Relaxed crystal structures

Sc2Fe3As (P63/mmc), relaxed in r2SCAN:
{"group": "P6_3/mmc", "cell": {"a": 5.018, "c": 8.174}, "sites": [["Sc", "4f", "1/3", "2/3", 0.0634], ["Fe", "6h", 0.8265, 0.653, 0.25], ["As", "2a", 0, 0, 0]]}

Mo2Fe3Si (P63/mmc), relaxed in r2SCAN:
{"group": "P6_3/mmc", "cell": {"a": 4.73, "c": 7.868}, "sites": [["Mo", "4f", "1/3", "2/3", 0.0635], ["Fe", "6h", 0.8302, 0.6604, 0.25], ["Si", "2a", 0, 0, 0]]}

Sc2Fe3Ge (P63/mmc), relaxed in r2SCAN:
{"group": "P6_3/mmc", "cell": {"a": 5.028, "c": 8.198}, "sites": [["Sc", "4f", "1/3", "2/3", 0.0619], ["Fe", "6h", 0.8273, 0.6546, 0.25], ["Ge", "2a", 0, 0, 0]]}

Ti2Fe3Be (P63/mmc), relaxed in r2SCAN:
{"group": "P6_3/mmc", "cell": {"a": 4.742, "c": 7.593}, "sites": [["Ti", "4f", "1/3", "2/3", 0.0622], ["Fe", "6h", 0.8322, 0.6644, 0.25], ["Be", "2a", 0, 0, 0]]}

Lu2Fe3Si (P63/mmc), relaxed in r2SCAN:
{"group": "P6_3/mmc", "cell": {"a": 5.11, "c": 8.257}, "sites": [["Lu", "4f", "1/3", "2/3", 0.0611], ["Fe", "6h", 0.8301, 0.6602, 0.25], ["Si", "2a", 0, 0, 0]]}

Lu2Fe3Al (P63/mmc), relaxed in r2SCAN:
{"group": "P6_3/mmc", "cell": {"a": 5.207, "c": 8.381}, "sites": [["Lu", "4f", "1/3", "2/3", 0.0641], ["Fe", "6h", 0.8273, 0.6546, 0.25], ["Al", "2a", 0, 0, 0]]}

Hf2Fe3Zn (P63/mmc), relaxed in r2SCAN:
{"group": "P6_3/mmc", "cell": {"a": 4.987, "c": 8.166}, "sites": [["Hf", "4f", "1/3", "2/3", 0.0625], ["Fe", "6h", 0.8292, 0.6584, 0.25], ["Zn", "2a", 0, 0, 0]]}

Ta2Fe3Si (P63/mmc), relaxed in r2SCAN:
{"group": "P6_3/mmc", "cell": {"a": 4.802, "c": 7.917}, "sites": [["Ta", "4f", "1/3", "2/3", 0.0625], ["Fe", "6h", 0.8298, 0.6596, 0.25], ["Si", "2a", 0, 0, 0]]}
